Relaxed structures from a DFT study of an O vacancy holding one H in amorphous Ga-Zn oxide (Ga:Zn = 2:1)

They can include metastable forms and reference structures, such as a clean host or a free molecule. Learned potentials proposed many of the starting structures, and made any amorphous part.

A periodic cell (Ga48HO95Zn24, charge -1), relaxed in HSE06:
168
Lattice="12.8389 0 0 0 12.8389 0 0 0 12.8389" pbc="T T T"
O 1.445 4.046 0.06
Zn 9.285 7.835 0.106
O 11.259 10.761 0.187
Ga 12.452 4.001 0.288
Zn 4.471 8.26 0.271
O 11.826 2.23 0.407
O 5.144 12.317 0.35
O 0.689 12.561 0.396
O 4.787 6.353 0.612
O 5.941 9.572 0.553
O 6.92 4.613 0.767
Ga 10.058 1.391 0.891
Zn 2.729 2.805 0.931
Zn 3.505 11.414 0.921
O 9.207 12.484 0.941
Ga 7.202 2.825 1.299
O 7.718 7.631 1.305
O 3.256 9.349 1.344
Ga 12.796 1.004 1.443
O 10.786 8.066 1.423
Ga 11.974 6.685 1.461
O 9 2.705 1.648
Ga 1.49 8.891 1.7
O 11.698 4.87 1.77
Ga 11.306 9.825 1.752
Ga 7.372 5.963 1.989
Ga 6.934 9.141 2.039
O 1.337 1.971 2.135
O 3.889 3.81 2.178
Ga 4.391 5.603 2.205
O 0.803 7.163 2.168
O 11.225 0.783 2.398
O 0.206 10.104 2.361
Zn 10.12 4.031 2.613
O 7.345 10.853 2.645
Ga 8.934 11.781 2.647
O 8.978 5.602 2.786
O 6.356 2.35 2.886
O 3.929 11.727 2.898
O 10.187 10.504 3.015
O 5.984 5.756 3.153
Zn 4.027 9.696 3.221
O 3.334 6.504 3.351
O 5.721 8.746 3.428
Ga 1.582 6.116 3.496
Ga 4.767 2.971 3.592
Zn 5.927 11.87 3.659
O 8.837 0.4 3.789
Ga 1.721 2.559 3.791
O 2.215 9.281 3.792
Ga 10.487 1.265 4.048
O 3.392 1.715 4.043
O 1.284 4.374 3.995
Ga 0.843 10.526 4.082
Ga 9.244 6.692 4.225
O 8.427 8.339 4.166
Ga 7.074 1.083 4.279
O 10.265 3.05 4.265
Ga 3.212 12.675 4.32
O 10.919 7.419 4.398
O 1.403 12.268 4.371
Zn 10.262 9.44 4.687
H 5.082 10.802 4.787
Zn 5.084 6.005 4.87
Ga 6.832 8.761 4.922
O 4.85 4.034 5.08
O 0.953 6.769 5.105
O 12.271 10.092 5.133
O 0.699 2.316 5.289
O 11.305 0.447 5.425
Zn 2.405 8.102 5.358
Zn 8.904 3.544 5.545
O 7.337 2.373 5.579
O 8.776 5.571 5.629
Ga 12.063 6.812 5.642
Zn 0.33 0.466 5.762
Ga 0.57 4.096 5.767
O 6.416 7.236 6.008
O 3.769 6.9 6.081
O 6.886 10.158 6.085
O 3.821 12.339 6.071
O 11.831 5.037 6.189
O 9.904 10.312 6.356
Zn 5.824 3.269 6.517
O 1.698 9.374 6.549
Zn 10.607 11.985 6.52
Ga 5.326 11.143 6.565
Ga 12.761 9.566 6.808
Ga 7.917 6.531 6.935
O 1.803 4.396 7.072
O 11.923 7.906 7.139
Zn 5.056 7.983 7.241
Ga 3.133 5.67 7.258
O 8.887 8.011 7.34
Zn 8.332 9.962 7.335
O 1.159 0.162 7.442
O 9.567 3.392 7.432
O 4.495 9.747 7.415
Ga 2.982 0.117 7.595
Ga 10.885 4.585 7.813
O 4.354 4.465 7.9
O 5.884 12.281 7.99
O 3.766 1.65 8.089
Zn 2.674 9.808 8.05
O 6.521 2.988 8.337
Ga 10.461 7.809 8.255
O 12.773 10.555 8.299
O 7.52 5.569 8.407
O 10.927 12.314 8.375
Zn 2.887 3.243 8.489
O 2.231 6.574 8.591
Zn 5.571 1.31 8.679
Ga 8.324 2.918 8.705
O 12.416 4.141 8.678
O 10.227 6.047 8.834
O 4.917 7.037 8.928
O 2.75 11.654 9.008
Zn 5.804 4.859 9.054
Ga 0.835 5.454 9.129
O 7.819 10.518 9.129
Ga 0.837 12.153 9.119
O 8.392 1.184 9.393
O 10.405 9.172 9.519
Ga 11.345 10.818 9.525
Ga 10.077 0.486 9.614
Zn 0.114 2.5 9.664
Ga 6.487 11.716 9.672
O 11.079 2 9.822
O 2.616 9.135 9.878
O 1.796 4.007 9.953
Ga 8.522 5.872 10.038
O 12.645 6.734 10.006
Ga 3.321 7.433 9.992
O 7.812 7.793 10.045
O 1.089 0.928 10.08
O 8.841 3.966 10.191
Ga 6.082 7.434 10.331
Ga 8.681 9.4 10.287
O 5.761 0.617 10.487
Ga 3.424 10.657 10.543
O 0.006 11.251 10.612
O 5.267 10.703 10.686
O 10.148 11.805 10.693
O 6.522 5.637 10.835
Ga 10.191 3.019 11.058
Ga 11.342 6.05 11.114
O 4.683 8.04 11.246
O 2.398 6.515 11.332
Zn 7.671 1.03 11.359
O 11.467 4.232 11.535
Ga 2.528 4.691 11.541
O 9.612 6.491 11.502
Zn 0.819 7.647 11.592
O 7.591 11.835 11.563
O 4.24 4.111 11.674
Zn 1.887 0.435 11.752
O 9.432 1.655 11.988
O 2.624 11.402 11.986
O 8.9 9.568 12.095
Ga 5.012 1.033 12.192
Ga 5.598 5.073 12.347
Ga 9.511 11.332 12.335
Ga 0.213 10.942 12.407
Ga 6.14 11.041 12.366
O 3.3 1.518 12.492
O 12.435 6.432 12.565
O 6.509 2.007 12.672
O 0.796 9.182 12.77

A periodic cell (Ga48HO95Zn24, charge +1), relaxed in r2SCAN:
168
Lattice="12.8389 0 0 0 12.8389 0 0 0 12.8389" pbc="T T T"
Zn 9.22 7.875 0.145
O 1.413 4.011 0.161
O 11.205 10.718 0.196
O 5.177 12.341 0.336
Ga 12.434 4.015 0.356
Zn 4.47 8.144 0.373
O 0.679 12.518 0.374
O 11.752 2.225 0.454
O 5.855 9.586 0.598
O 4.87 6.256 0.724
Ga 7.453 2.689 0.843
O 7.018 4.53 0.775
Zn 3.47 11.344 0.837
O 9.288 12.589 0.946
Zn 2.833 2.809 0.953
Ga 10.098 1.464 1.074
O 3.231 9.354 1.335
Ga 12.82 0.971 1.418
O 7.673 7.656 1.365
Ga 11.962 6.711 1.53
O 10.731 8.061 1.462
Ga 1.468 8.867 1.702
Ga 11.279 9.806 1.783
O 11.725 4.889 1.855
Ga 7.376 5.932 2.008
O 1.345 1.958 2.086
O 8.966 2.671 2.097
Ga 6.938 9.229 2.058
O 6.72 1.454 2.169
O 0.816 7.155 2.213
Zn 5.917 12.502 2.185
Ga 4.457 5.409 2.294
O 4.007 3.598 2.364
O 0.183 10.062 2.389
O 7.328 11.061 2.389
O 11.315 0.762 2.484
Ga 8.982 11.839 2.653
Zn 10.222 4.117 2.772
O 9.008 5.636 2.819
O 4.115 11.798 2.89
O 10.162 10.519 3.036
O 6.042 5.703 3.24
Zn 4.013 9.736 3.157
O 3.368 6.378 3.389
Ga 1.587 6.082 3.536
O 5.705 8.915 3.457
Ga 7.856 1.878 3.562
Ga 1.48 2.521 3.781
O 2.261 9.27 3.818
O 8.96 0.409 3.87
Ga 4.547 2.762 3.963
O 1.208 4.354 4.037
Ga 0.831 10.456 4.114
Ga 10.701 1.241 4.172
H 5.568 1.6 4.248
Ga 9.242 6.806 4.203
O 8.399 8.446 4.157
O 3.052 1.66 4.291
O 10.478 3.04 4.342
O 1.421 12.187 4.337
Ga 3.206 12.633 4.295
O 10.938 7.487 4.371
Zn 10.278 9.498 4.722
Zn 5.014 5.998 4.89
Ga 6.796 8.788 4.94
O 7.616 2.843 5.059
O 0.944 6.774 5.134
O 0.381 2.287 5.23
O 12.24 10.067 5.161
O 4.771 4.065 5.261
Zn 2.415 8.07 5.389
O 11.378 0.286 5.496
Zn 9.226 3.783 5.6
Ga 12.04 6.834 5.646
O 8.888 5.734 5.688
Zn 0.4 0.404 5.751
Ga 0.467 4.049 5.802
O 6.776 10.323 5.937
O 6.382 7.278 6.015
O 3.934 12.164 5.986
O 11.779 5.074 6.246
O 3.722 6.831 6.159
Zn 6.158 3.289 6.262
O 9.832 10.311 6.404
O 1.696 9.394 6.53
Zn 10.625 11.926 6.642
Ga 5.333 11.124 6.741
Ga 12.757 9.547 6.833
Ga 7.885 6.589 6.964
O 1.734 4.261 7.092
O 11.863 7.921 7.154
Ga 3.05 5.551 7.299
Zn 5.001 7.908 7.286
Zn 8.204 10.048 7.303
O 1.238 0.033 7.374
O 8.748 8.117 7.427
Ga 3.05 0.001 7.541
O 9.63 3.416 7.489
O 4.501 9.694 7.487
Ga 10.873 4.693 7.905
O 3.72 1.585 8.021
O 5.906 12.335 7.994
O 6.595 2.931 8.084
Zn 2.637 9.734 8.071
O 4.173 4.421 8.189
Ga 10.382 7.903 8.246
O 12.73 10.541 8.318
O 7.482 5.557 8.402
O 11.024 12.409 8.445
Zn 5.527 1.393 8.595
Zn 2.76 3.107 8.551
O 2.146 6.54 8.599
Ga 8.322 2.999 8.711
O 12.337 4.147 8.808
O 10.14 6.145 8.849
Zn 5.741 4.95 8.991
O 4.889 7.025 8.991
O 2.775 11.591 8.998
O 7.774 10.565 9.128
Ga 0.839 12.131 9.081
Ga 0.788 5.441 9.241
O 8.422 1.274 9.476
O 10.352 9.221 9.563
Ga 11.333 10.84 9.582
Ga 10.099 0.528 9.657
Ga 6.436 11.748 9.68
Zn 0.038 2.522 9.819
O 2.563 9.078 9.889
O 1.065 0.924 10.018
Ga 3.262 7.369 10.005
O 1.712 3.941 10.05
Ga 8.481 5.937 10.057
O 12.593 6.755 10.066
O 7.729 7.802 10.101
O 11.039 1.967 10.241
O 8.796 4.035 10.204
Ga 8.613 9.416 10.294
O 5.643 0.58 10.384
Ga 6.005 7.424 10.446
Ga 3.429 10.579 10.532
O 0.007 11.256 10.629
O 5.287 10.645 10.685
O 10.114 11.846 10.731
O 6.431 5.597 10.864
Ga 10.048 3.132 11.235
Ga 11.302 6.116 11.217
Zn 7.582 1.074 11.261
O 4.584 8.03 11.328
O 2.349 6.461 11.353
Ga 2.468 4.65 11.621
O 9.556 6.542 11.551
Zn 0.805 7.655 11.605
O 7.566 11.929 11.603
Zn 1.826 0.395 11.694
O 11.381 4.298 11.662
O 2.655 11.401 11.941
O 4.112 3.995 12.026
Ga 4.918 1.069 12.065
O 8.771 9.619 12.124
O 6.339 2.216 12.302
Ga 6.164 10.978 12.336
O 9.021 2.142 12.43
Ga 5.604 4.945 12.401
Ga 0.153 10.908 12.417
Ga 9.479 11.356 12.368
O 3.224 1.408 12.539
O 12.438 6.461 12.637
O 0.784 9.179 12.778

A periodic cell (Ga48HO95Zn24, charge +1), relaxed in HSE06:
168
Lattice="12.8389 0 0 0 12.8389 0 0 0 12.8389" pbc="T T T"
Zn 9.224 7.876 0.148
O 1.4 4.006 0.15
O 11.207 10.709 0.198
O 5.175 12.332 0.343
Ga 12.427 4.009 0.36
Zn 4.476 8.145 0.367
O 0.657 12.52 0.359
O 11.743 2.225 0.458
O 5.862 9.584 0.592
O 4.871 6.256 0.732
O 7.006 4.528 0.783
Zn 3.471 11.336 0.832
Ga 7.444 2.69 0.851
Zn 2.831 2.81 0.945
O 9.298 12.582 0.938
Ga 10.091 1.461 1.071
O 3.228 9.355 1.339
Ga 12.815 0.972 1.409
O 7.68 7.658 1.375
Ga 11.975 6.709 1.527
O 10.75 8.058 1.456
Ga 1.466 8.87 1.693
O 11.722 4.892 1.848
Ga 11.289 9.801 1.783
Ga 7.371 5.934 2.011
O 1.334 1.956 2.085
O 8.962 2.664 2.093
Ga 6.935 9.229 2.055
O 6.723 1.454 2.179
O 0.824 7.157 2.209
Zn 5.918 12.496 2.194
Ga 4.46 5.407 2.296
O 4.01 3.6 2.362
O 0.191 10.058 2.391
O 7.338 11.056 2.378
O 11.313 0.766 2.475
Ga 8.989 11.831 2.642
Zn 10.214 4.121 2.768
O 8.996 5.636 2.829
O 4.12 11.801 2.908
O 10.164 10.511 3.023
O 6.038 5.712 3.236
Zn 4.013 9.744 3.159
O 3.365 6.362 3.391
Ga 1.588 6.08 3.532
O 5.713 8.929 3.457
Ga 7.868 1.867 3.559
Ga 1.483 2.524 3.774
O 2.268 9.275 3.833
O 8.968 0.4 3.856
Ga 4.545 2.766 3.957
O 1.208 4.354 4.028
Ga 0.837 10.452 4.113
Ga 10.701 1.237 4.161
H 5.571 1.601 4.246
Ga 9.236 6.803 4.212
O 8.399 8.439 4.172
O 3.054 1.661 4.276
O 10.469 3.032 4.331
Ga 3.211 12.637 4.305
O 10.928 7.477 4.386
O 1.433 12.176 4.352
Zn 10.28 9.502 4.722
Zn 5.006 5.991 4.892
Ga 6.798 8.793 4.94
O 7.631 2.81 5.064
O 0.935 6.769 5.12
O 0.396 2.297 5.227
O 12.251 10.056 5.156
O 4.793 4.056 5.255
Zn 2.4 8.066 5.396
O 11.382 0.291 5.484
Zn 9.229 3.773 5.605
Ga 12.041 6.835 5.649
Zn 0.403 0.413 5.749
O 8.876 5.728 5.69
Ga 0.48 4.056 5.795
O 6.77 10.326 5.936
O 6.385 7.288 6.015
O 3.942 12.184 5.999
O 11.793 5.075 6.248
O 3.719 6.831 6.164
Zn 6.173 3.261 6.252
O 9.823 10.335 6.389
O 1.683 9.367 6.557
Zn 10.605 11.955 6.643
Ga 5.338 11.134 6.744
Ga 12.751 9.551 6.833
Ga 7.885 6.596 6.961
O 1.747 4.268 7.079
O 11.855 7.929 7.148
Ga 3.052 5.562 7.309
Zn 5.001 7.908 7.286
Zn 8.206 10.054 7.299
O 1.242 0.051 7.378
O 8.747 8.119 7.428
Ga 3.047 0.012 7.548
O 9.635 3.424 7.498
O 4.502 9.7 7.463
Ga 10.884 4.694 7.902
O 5.921 12.328 8.005
O 3.725 1.578 8.056
O 6.603 2.93 8.087
Zn 2.653 9.74 8.067
O 4.179 4.434 8.186
Ga 10.38 7.908 8.24
O 12.7 10.583 8.288
O 7.482 5.574 8.404
O 10.98 12.418 8.449
Zn 2.772 3.122 8.534
Zn 5.538 1.384 8.607
O 2.146 6.535 8.609
Ga 8.327 3.003 8.714
O 12.345 4.154 8.806
O 10.142 6.149 8.829
Zn 5.751 4.937 8.996
O 4.885 7.031 8.99
O 2.766 11.591 8.992
O 7.767 10.55 9.135
Ga 0.836 12.131 9.074
Ga 0.792 5.441 9.253
O 8.424 1.29 9.492
O 10.346 9.231 9.549
Ga 11.318 10.854 9.571
Ga 10.093 0.539 9.675
Ga 6.438 11.737 9.69
Zn 0.029 2.52 9.817
O 2.579 9.08 9.886
O 1.041 0.911 10.021
Ga 8.502 5.946 10.038
Ga 3.268 7.372 10.009
O 1.714 3.944 10.05
O 12.589 6.745 10.073
O 7.728 7.791 10.114
O 11.028 1.979 10.249
O 8.799 4.046 10.199
Ga 8.612 9.404 10.29
O 5.651 0.572 10.397
Ga 6.005 7.4 10.441
Ga 3.421 10.587 10.527
O 0.002 11.232 10.612
O 5.274 10.654 10.689
O 10.122 11.86 10.742
O 6.409 5.582 10.867
Ga 10.035 3.139 11.241
Ga 11.308 6.112 11.229
Zn 7.577 1.067 11.272
O 2.35 6.459 11.346
O 4.594 8.017 11.325
O 9.567 6.55 11.537
Ga 2.461 4.65 11.622
Zn 0.806 7.652 11.605
O 7.56 11.916 11.599
Zn 1.824 0.393 11.693
O 11.365 4.301 11.679
O 2.654 11.402 11.937
O 4.098 4.004 12.049
Ga 4.919 1.057 12.072
O 8.787 9.616 12.114
O 6.335 2.199 12.319
Ga 6.157 10.977 12.333
O 9.014 2.15 12.435
Ga 5.592 4.949 12.409
Ga 0.143 10.908 12.403
Ga 9.488 11.346 12.366
O 3.229 1.404 12.532
O 12.444 6.46 12.638
O 0.786 9.185 12.775

A periodic cell (Ga48HO95Zn24, charge +1), relaxed in r2SCAN:
168
Lattice="12.8389 0 0 0 12.8389 0 0 0 12.8389" pbc="T T T"
O 1.431 4.012 0.049
Zn 9.274 7.771 0.096
Ga 12.439 3.914 0.238
O 11.249 10.729 0.176
Zn 4.393 8.226 0.268
O 11.876 2.127 0.361
O 0.744 12.486 0.468
O 4.749 6.341 0.615
O 5.832 9.554 0.596
O 5.267 12.317 0.606
O 6.92 4.646 0.775
Ga 10.106 1.402 0.869
Zn 3.499 11.341 0.928
O 9.254 12.515 0.929
Zn 2.724 2.838 0.961
Ga 7.258 2.886 1.317
O 7.683 7.628 1.268
O 3.175 9.314 1.341
Ga 11.952 6.608 1.4
O 10.762 7.997 1.413
Ga 12.826 0.957 1.491
O 9.043 2.703 1.655
O 11.675 4.797 1.718
Ga 1.409 8.857 1.721
Ga 11.264 9.762 1.727
Ga 7.355 5.982 2.006
Ga 6.928 9.137 2.024
O 1.341 1.972 2.174
O 3.838 3.852 2.237
Ga 4.356 5.644 2.234
O 0.754 7.116 2.152
O 11.239 0.799 2.441
O 0.131 10.062 2.419
O 7.371 10.898 2.415
Zn 10.123 4.03 2.636
Ga 8.969 11.801 2.628
O 8.968 5.601 2.798
Zn 5.889 12.22 2.757
O 6.38 2.475 2.898
O 10.179 10.487 2.992
O 3.983 11.609 2.963
O 5.959 5.836 3.187
Zn 3.932 9.566 3.179
O 3.302 6.583 3.372
O 5.671 8.847 3.442
Ga 1.553 6.127 3.511
Ga 4.765 3.008 3.617
O 8.838 0.389 3.817
Ga 1.741 2.565 3.825
O 2.127 9.278 3.817
O 1.288 4.388 4.038
Ga 10.479 1.305 4.071
O 3.423 1.69 4.063
O 8.349 8.335 4.079
Ga 0.755 10.539 4.132
Ga 7.044 1.078 4.167
Ga 9.206 6.686 4.241
O 10.2 3.082 4.311
Ga 3.256 12.651 4.315
O 1.441 12.248 4.427
O 10.85 7.497 4.49
Zn 10.144 9.41 4.624
Zn 5.066 6.011 4.896
Ga 6.792 8.779 4.895
O 4.809 4.063 5.113
O 0.928 6.821 5.116
O 12.142 10.249 5.282
O 0.754 2.328 5.356
Zn 2.416 8.105 5.369
O 11.337 0.497 5.452
Zn 8.764 3.538 5.53
O 7.23 2.292 5.572
H 7.76 10.791 5.65
O 8.748 5.606 5.674
Ga 12.043 6.852 5.683
O 6.743 10.509 5.662
Zn 0.356 0.478 5.801
Ga 0.548 4.112 5.793
O 9.198 10.63 5.844
O 3.976 12.274 6.045
O 3.806 6.934 6.106
O 6.501 7.385 6.098
O 11.805 5.066 6.2
Zn 10.552 11.892 6.247
Zn 5.726 3.206 6.549
O 1.76 9.462 6.538
Ga 5.429 11.275 6.779
Ga 0.001 9.611 6.872
Ga 8.025 6.657 7.01
O 1.709 4.503 7.161
O 12.004 7.959 7.195
Ga 3.134 5.703 7.285
Zn 5.096 7.952 7.32
O 9.499 3.326 7.377
O 9.1 8.118 7.386
O 4.631 9.759 7.35
Ga 3.05 0.127 7.55
O 1.229 0.182 7.466
Zn 8.796 10.119 7.618
Ga 10.838 4.494 7.771
O 4.328 4.459 7.893
O 3.836 1.686 7.983
Zn 2.81 9.826 8.016
O 5.992 12.353 8.139
O 10.316 11.806 8.186
O 12.722 10.737 8.269
O 6.481 3.008 8.363
O 7.524 5.625 8.409
Ga 10.627 7.7 8.405
Zn 2.903 3.223 8.531
O 2.221 6.614 8.605
Ga 8.282 2.857 8.673
O 12.363 4.02 8.652
Zn 5.545 1.366 8.845
O 10.218 5.951 8.838
Zn 5.801 4.891 9.014
Ga 0.822 5.38 9.005
O 4.914 7.001 8.962
O 2.864 11.668 8.99
O 7.816 10.444 9.202
Ga 0.96 12.135 9.171
Ga 9.928 0.304 9.418
O 8.277 1.109 9.388
O 11.025 1.776 9.626
Zn 0.079 2.404 9.605
O 10.455 9.107 9.622
Ga 11.365 10.768 9.58
O 2.667 9.169 9.826
Ga 6.595 11.76 9.814
O 1.795 4 9.93
O 12.599 6.675 9.91
Ga 3.291 7.43 10.005
O 1.126 0.912 10.133
O 8.855 3.881 10.146
Ga 8.487 5.791 10.075
O 7.81 7.739 10.089
Ga 6.071 7.407 10.385
Ga 8.689 9.314 10.365
O 5.722 0.631 10.618
Ga 3.51 10.642 10.556
O 0.072 11.197 10.624
O 10.214 11.809 10.695
O 6.498 5.588 10.845
O 5.34 10.72 10.765
Ga 10.238 2.875 10.914
Ga 11.331 5.924 11.044
O 4.657 8.064 11.248
Zn 7.679 1.095 11.415
O 11.514 4.093 11.424
O 2.379 6.527 11.364
Ga 2.496 4.691 11.534
O 9.614 6.41 11.502
Zn 0.767 7.6 11.585
O 7.61 11.865 11.599
O 4.191 4.051 11.738
Zn 1.903 0.426 11.822
O 9.449 1.644 11.971
O 2.725 11.416 11.99
O 8.873 9.567 12.16
Ga 5.031 1.029 12.336
Ga 9.53 11.343 12.338
Ga 5.562 5.034 12.367
Ga 0.199 10.913 12.434
O 12.409 6.346 12.501
Ga 6.187 11.023 12.457
O 3.312 1.423 12.674
O 6.526 2.025 12.736
O 0.746 9.14 12.777

A periodic cell (Ga48HO95Zn24, charge +1), relaxed in HSE06:
168
Lattice="12.8389 0 0 0 12.8389 0 0 0 12.8389" pbc="T T T"
O 1.426 4.009 0.041
Zn 9.282 7.78 0.11
Ga 12.438 3.923 0.245
O 11.257 10.714 0.18
Zn 4.411 8.223 0.263
O 11.867 2.141 0.366
O 0.718 12.49 0.44
O 4.749 6.335 0.611
O 5.846 9.554 0.587
O 5.255 12.312 0.593
O 6.914 4.646 0.779
Ga 10.1 1.409 0.87
Zn 3.5 11.334 0.921
O 9.269 12.512 0.925
Zn 2.713 2.826 0.952
Ga 7.25 2.887 1.317
O 7.692 7.631 1.287
O 3.181 9.311 1.34
Ga 11.969 6.612 1.408
O 10.784 7.999 1.416
Ga 12.819 0.959 1.472
O 9.035 2.706 1.651
O 11.679 4.806 1.72
Ga 1.418 8.852 1.703
Ga 11.282 9.761 1.734
Ga 7.353 5.982 2.011
Ga 6.93 9.144 2.021
O 1.334 1.958 2.17
O 3.847 3.832 2.223
Ga 4.363 5.617 2.216
O 0.775 7.113 2.152
O 11.241 0.804 2.428
O 0.152 10.052 2.413
O 7.383 10.9 2.404
Zn 10.115 4.039 2.63
Ga 8.979 11.798 2.621
O 8.96 5.608 2.811
Zn 5.895 12.212 2.769
O 6.377 2.467 2.894
O 10.187 10.486 2.984
O 3.988 11.612 2.972
O 5.952 5.835 3.177
Zn 3.938 9.576 3.177
O 3.313 6.527 3.38
O 5.686 8.861 3.44
Ga 1.558 6.115 3.512
Ga 4.758 2.987 3.605
O 8.85 0.384 3.808
Ga 1.73 2.555 3.818
O 2.148 9.265 3.832
O 1.284 4.377 4.032
Ga 10.488 1.302 4.057
O 3.41 1.68 4.054
O 8.365 8.346 4.101
Ga 0.772 10.514 4.129
Ga 7.063 1.084 4.168
Ga 9.211 6.698 4.247
O 10.211 3.074 4.296
Ga 3.253 12.646 4.321
O 1.448 12.224 4.433
O 10.853 7.491 4.502
Zn 10.174 9.437 4.64
Zn 4.995 5.989 4.861
Ga 6.802 8.78 4.892
O 4.815 4.036 5.098
O 0.923 6.803 5.109
O 0.747 2.324 5.345
O 12.167 10.193 5.256
O 11.332 0.486 5.439
Zn 2.39 8.096 5.39
Zn 8.8 3.543 5.536
O 7.263 2.295 5.564
O 8.749 5.615 5.673
Ga 12.046 6.847 5.687
O 6.738 10.512 5.665
H 7.733 10.804 5.652
Zn 0.353 0.469 5.79
Ga 0.558 4.106 5.79
O 9.201 10.646 5.868
O 3.795 6.924 6.112
O 6.506 7.406 6.102
O 3.977 12.284 6.053
O 11.819 5.062 6.207
Zn 10.462 11.98 6.307
Zn 5.76 3.203 6.526
O 1.743 9.44 6.568
Ga 5.424 11.281 6.783
Ga 12.826 9.611 6.87
Ga 8.015 6.657 7
O 1.728 4.483 7.147
O 11.994 7.957 7.195
Ga 3.132 5.697 7.296
Zn 5.09 7.95 7.308
O 4.631 9.762 7.336
O 9.514 3.341 7.393
O 9.087 8.112 7.387
O 1.232 0.176 7.457
Ga 3.045 0.129 7.557
Zn 8.762 10.088 7.615
Ga 10.854 4.507 7.781
O 4.335 4.463 7.892
O 3.832 1.669 8.019
Zn 2.819 9.829 8.016
O 6.002 12.346 8.141
O 12.685 10.76 8.244
O 10.306 11.864 8.226
O 6.495 3.008 8.348
O 7.525 5.643 8.412
Ga 10.615 7.709 8.396
Zn 2.906 3.23 8.511
O 2.217 6.599 8.61
Ga 8.292 2.873 8.681
O 12.375 4.034 8.66
Zn 5.558 1.365 8.845
O 10.221 5.964 8.83
Zn 5.813 4.883 9.007
Ga 0.826 5.381 9.035
O 4.906 7.008 8.957
O 2.849 11.662 8.986
O 7.81 10.44 9.209
Ga 0.947 12.128 9.154
O 8.281 1.137 9.407
Ga 9.926 0.336 9.469
Zn 0.068 2.405 9.615
O 10.438 9.127 9.597
Ga 11.345 10.787 9.569
O 11.014 1.81 9.654
O 2.677 9.164 9.825
Ga 6.586 11.753 9.819
O 1.802 3.996 9.932
O 12.6 6.671 9.927
Ga 3.295 7.428 10.005
O 1.102 0.895 10.12
O 8.852 3.904 10.15
Ga 8.494 5.809 10.069
O 7.803 7.743 10.099
Ga 6.067 7.396 10.372
Ga 8.684 9.313 10.367
O 5.725 0.626 10.62
Ga 3.496 10.643 10.553
O 0.064 11.175 10.604
O 10.225 11.826 10.718
O 6.494 5.588 10.842
O 5.323 10.728 10.765
Ga 10.222 2.902 10.935
Ga 11.333 5.936 11.062
O 4.663 8.056 11.242
Zn 7.673 1.087 11.427
O 11.498 4.111 11.446
O 2.384 6.517 11.353
Ga 2.5 4.685 11.533
O 9.62 6.431 11.494
Zn 0.773 7.594 11.582
O 7.603 11.854 11.596
O 4.193 4.056 11.748
Zn 1.899 0.418 11.806
O 9.441 1.66 11.978
O 2.715 11.409 11.986
O 8.888 9.568 12.154
Ga 5.027 1.025 12.331
Ga 9.544 11.334 12.346
Ga 5.565 5.037 12.362
Ga 0.193 10.908 12.416
Ga 6.178 11.027 12.45
O 12.415 6.351 12.511
O 3.31 1.423 12.651
O 6.518 2.014 12.748
O 0.757 9.143 12.769
